Relaxed structures: LaTa on amorphous HfSiO4

The learned potential PET-MAD made the oxide and the electrode by melting and quenching. DFT then relaxed the atoms toward forces of 0.1 eV/Å.

A periodic stack of oxide and electrode (Hf19La22O76Si19Ta22), relaxed in r2SCAN:
158
Lattice="10.5 0 0 0 10.5 0 0 0 26.1549" pbc="T T T"
O 7.113 0.127 0.004
Hf 6.669 2.239 0.111
O 9.719 7.44 0.189
O 4.727 9.42 0.393
O 10.036 10.32 0.393
O 6.118 5.805 0.46
O 6.999 8.176 0.679
O 2.518 7.701 0.866
Si 6.24 9.589 0.934
O 4.876 3.525 1.065
Hf 2.97 9.845 1.195
O 2.904 5.346 1.399
O 9.814 5.256 1.401
O 0.97 3.02 1.616
Si 6.48 6.901 1.566
Hf 2.915 3.009 1.769
O 3.36 1.077 1.949
O 7.503 3.263 1.878
Si 10.09 10.432 2.019
O 5.167 7.317 2.425
Hf 9.765 3.342 2.508
O 7.682 6.545 2.544
Hf 9.503 7.186 2.533
O 9.29 9.118 2.533
O 6.212 9.953 2.5
O 1.166 10.119 2.508
O 9.573 1.335 2.615
Hf 3.115 6.771 2.798
O 3.374 8.857 3.087
Si 6.781 3.556 3.32
O 1.149 6.999 3.356
O 5.825 4.883 3.469
O 3.051 3.297 3.732
O 6.002 2.25 3.857
Hf 5.414 8.944 4.012
O 0.175 4.16 4.115
O 8.089 3.846 4.267
Hf 2.175 10.04 4.363
O 3.793 6.095 4.532
O 9.497 7.225 4.559
Si 5.377 5.771 4.785
Si 0.56 7.256 4.901
O 1.783 1.322 4.986
O 6.003 7.277 5.049
O 4.109 10.215 5.027
Si 2.72 2.657 5.176
O 6.612 9.899 5.328
O 1.266 8.618 5.445
Hf 5.744 1.221 5.52
Si 0.513 4.461 5.662
O 0.932 6.051 5.925
O 4.024 2.227 6.047
O 1.836 3.648 6.133
O 5.867 4.888 6.063
Hf 7.758 4.029 6.329
O 7.144 2.203 6.588
O 9.769 4.129 6.663
La 6.793 8.524 7.353
La 3.815 0.55 8.11
La 1.798 7.587 8.403
La 5.423 5.406 8.588
La 10.017 1.639 8.814
La 6.739 1.983 9.152
La 9.091 5.414 9.229
Ta 1.675 10.313 9.676
Ta 4.204 8.471 10.14
La 2.434 3.353 10.202
La 9.184 8.915 10.433
Ta 6.147 10.062 11.074
Ta 6.524 7.163 11.251
Ta 3.54 0.447 11.633
Ta 3.893 6.238 11.81
Ta 1.798 8.581 11.808
Ta 0.712 0.8 12.011
La 9.174 3.707 11.981
La 5.562 3.75 12.002
Ta 1.137 6.021 12.183
Ta 8.45 0.94 12.761
Ta 9.101 6.673 12.911
Ta 4.474 8.538 13.186
Ta 7.339 9.001 13.29
La 1.967 3.386 13.636
Ta 10.162 9.241 13.667
Ta 6.593 6.377 13.97
La 5.425 1.063 14.318
Ta 2.378 10.299 14.316
Ta 1.789 7.593 14.436
Ta 0.023 1.453 14.76
La 4.072 5.525 15.149
La 7.89 3.546 15.431
Ta 8.282 0.094 15.508
Ta 8.649 7.797 15.621
Ta 5.849 8.509 15.632
La 0.072 5.275 15.867
Ta 0.393 9.822 16.361
La 2.426 2.107 16.853
La 3.318 8.733 17.445
La 6.838 6.116 17.6
La 6.992 9.773 18.049
La 9.511 1.8 18.431
La 10.148 8.704 19.069
O 2.922 1.493 19.315
O 4.795 10.033 19.267
Si 4.461 1.083 19.645
O 5.681 2.103 19.565
O 3.757 7.763 19.777
O 2.346 5.497 20.542
O 8.29 1.966 20.619
O 0.261 0.659 20.743
O 5.038 5.594 20.657
Si 3.635 6.452 20.666
O 4.316 0.828 21.291
Hf 2.104 1.162 21.254
Hf 4.504 9.151 21.313
O 8.901 9.081 21.424
Hf 6.426 2.165 21.502
O 1.793 3.082 21.527
O 6.314 8.331 21.484
Hf 9.047 0.598 21.832
Si 1.71 4.649 21.812
O 2.393 9.617 21.795
O 7.122 4.278 21.892
Si 5.622 4.89 22.013
O 0.194 5.116 22.05
O 6.999 0.35 22.135
O 4.83 3.458 22.154
O 3.571 7.208 22.16
Si 7.759 8.198 22.247
O 8.24 6.664 22.317
Hf 8.948 4.906 22.881
O 9.149 2.803 23.094
O 2.671 5.01 23.102
O 5.256 5.824 23.29
O 2.567 1.234 23.427
O 4.54 9.524 23.374
Si 3.671 6.221 23.586
O 7.71 8.768 23.811
Hf 2.469 9.293 23.768
O 9.049 0.48 23.991
Hf 4.484 2.499 23.971
O 0.496 8.946 24.047
Hf 6.237 0.122 24.05
Si 9.37 2.019 24.508
O 2.903 7.362 24.529
O 9.228 5.285 24.792
Si 1.942 1.553 24.944
O 0.448 2.044 24.852
O 5.841 3.79 24.985
Hf 9.397 9.129 25.115
O 3.845 5.474 25.34
O 5.061 1.243 25.383
O 2.204 0.012 25.531
O 2.875 2.668 25.599
O 1.14 5.74 25.642
O 8.595 2.56 25.786
Si 10.072 5.853 26.044
Si 5.108 4.688 26.122
Si 2.557 6.321 26.136

A periodic stack of oxide and electrode (Hf19La22O76Si19Ta22), relaxed in r2SCAN:
158
Lattice="10.5 0 0 0 10.5 0 0 0 25.9843" pbc="T T T"
Hf 1.36 8.875 0.001
O 1.357 2.984 0.119
O 3.541 9.511 0.051
Si 8.413 8.55 0.279
O 7.887 10.111 0.379
O 1.076 0.154 0.671
O 5.38 7.562 0.7
O 3.762 1.538 0.791
Hf 7.26 3.924 0.834
Hf 10.357 4.408 0.937
O 6.845 1.922 1.434
O 2.443 7.588 1.447
Si 7.209 0.337 1.645
Hf 1.738 1.695 1.639
O 8.156 7.854 1.705
Hf 4.336 8.683 1.88
O 8.508 4.972 1.991
O 5.705 10.315 2.08
O 0.247 6.203 2.174
O 0.108 2.896 2.333
O 5.595 3.962 2.522
Hf 4.908 2.011 2.565
Si 1.421 7.204 2.659
O 3.026 10.063 2.73
O 8.253 0.214 2.898
O 3.018 2.563 3.028
O 0.736 8.667 3.015
Hf 8.797 6.696 3.153
O 0.999 0.786 3.503
O 4.513 7.497 3.531
Si 1.714 9.84 3.668
O 7.102 6.307 4.029
O 2.082 6.682 4.033
Hf 5.37 5.387 4.055
Hf 10.065 2.158 4.166
O 8.274 2.957 4.443
Si 8.385 10.04 4.395
O 4.902 1.605 4.492
O 8.609 8.427 4.457
O 3.521 4.583 4.789
O 9.895 5.735 4.785
O 9.468 0.464 5.13
O 0.967 3.218 5.129
O 2.212 9.396 5.122
O 6.922 10.052 5.13
Hf 3.033 2.656 5.189
Hf 3.569 7.892 5.371
O 6.118 4.164 5.497
Hf 1.528 5.292 5.506
Si 7.463 3.313 5.795
O 5.228 6.641 5.847
Hf 6.771 8.044 5.87
O 4.884 9.17 6.245
Hf 5.585 0.698 6.345
Si 9.255 5.665 6.29
O 2.608 6.646 6.627
O 7.046 2.041 6.69
O 8.539 4.231 6.674
O 8.228 6.811 6.704
O 3.955 1.946 6.832
O 0.172 5.624 7.123
La 4.317 4.814 7.419
La 0.429 3.623 8.55
La 8.665 9.775 8.778
La 1.501 7.247 8.944
La 5.387 8.981 9.102
La 3.495 1.316 9.214
La 7.5 6.073 9.189
La 7.186 2.382 10.12
Ta 4.446 6.214 10.537
La 0.517 1.38 10.723
Ta 2.727 4.181 10.818
Ta 9.178 7.574 10.953
Ta 3.368 8.683 11.582
La 9.669 4.344 11.866
Ta 1.62 6.454 11.908
Ta 6.257 7.926 12.09
Ta 8.316 10.113 12.091
Ta 5.609 0.186 12.161
Ta 3.105 1.063 12.344
Ta 4.892 3.266 12.317
Ta 0.518 9.107 12.311
Ta 6.92 5.269 12.581
Ta 4.11 6.003 13.172
Ta 7.18 2.193 13.54
Ta 8.719 7.464 13.502
Ta 9.767 1.45 13.678
La 1.97 3.707 13.939
Ta 4.205 8.833 14.186
Ta 1.833 0.102 14.382
Ta 6.98 9.723 14.506
La 1.317 7.263 14.812
Ta 5.572 4.224 14.924
Ta 6.232 6.895 14.914
Ta 9.855 9.717 14.906
La 8.738 4.625 15.244
La 4.629 1.423 15.381
La 8.237 1.511 16.626
La 3.218 5.815 16.671
La 1.622 2.408 17.106
La 8.648 7.969 17.088
La 5.229 9.017 17.336
La 1.795 9.51 17.318
La 5.912 4.961 18.126
O 2.539 4.276 18.606
O 10.482 4.712 18.831
O 8.254 6.259 19.127
O 7.567 9.144 19.125
O 8.025 3.669 19.315
O 5.379 0.071 19.623
Si 9.063 4.926 19.584
Si 1.408 4.595 19.688
O 5.607 2.894 19.886
La 3.64 8.369 19.947
O 7.699 1.214 20.116
Hf 4.042 1.476 20.134
Si 6.919 10.294 20.081
Hf 7.004 7.479 20.343
Si 7.138 2.731 20.364
O 1.703 5.951 20.547
O 1.147 3.342 20.697
O 9.422 4.93 21.142
O 5.279 7.008 21.427
O 6.909 9.482 21.5
O 1.842 8.262 21.628
O 8.314 7.173 21.844
O 3.3 2.653 21.902
O 7.415 3.224 21.866
Si 1.667 6.697 22.019
Si 1.634 2.662 22.088
O 1.12 1.155 22.229
O 5.402 1.233 22.248
Si 9.213 5.963 22.376
Hf 2.279 10.075 22.628
O 5.467 4.741 22.747
O 3.079 6.176 22.733
Si 4.721 6.245 22.745
O 0.253 6.379 22.782
O 4.178 9.308 22.833
Hf 5.834 10.084 23.148
Si 7.004 4.113 23.165
O 1.216 3.554 23.382
O 8.234 5.139 23.435
Hf 4.557 2.58 23.626
O 5.251 6.989 24.081
O 1.537 9.048 24.111
O 3.131 1.049 24.209
O 6.463 3.132 24.335
O 3.429 3.864 24.671
Si 1.82 3.977 24.849
O 5.45 0.609 24.913
O 7.435 7.897 25.109
Si 6.147 6.926 25.435
Si 3.938 0.479 25.527
O 1.046 5.267 25.465
O 6.524 5.42 25.806
O 8.938 3.575 25.903
O 9.95 8.39 25.89
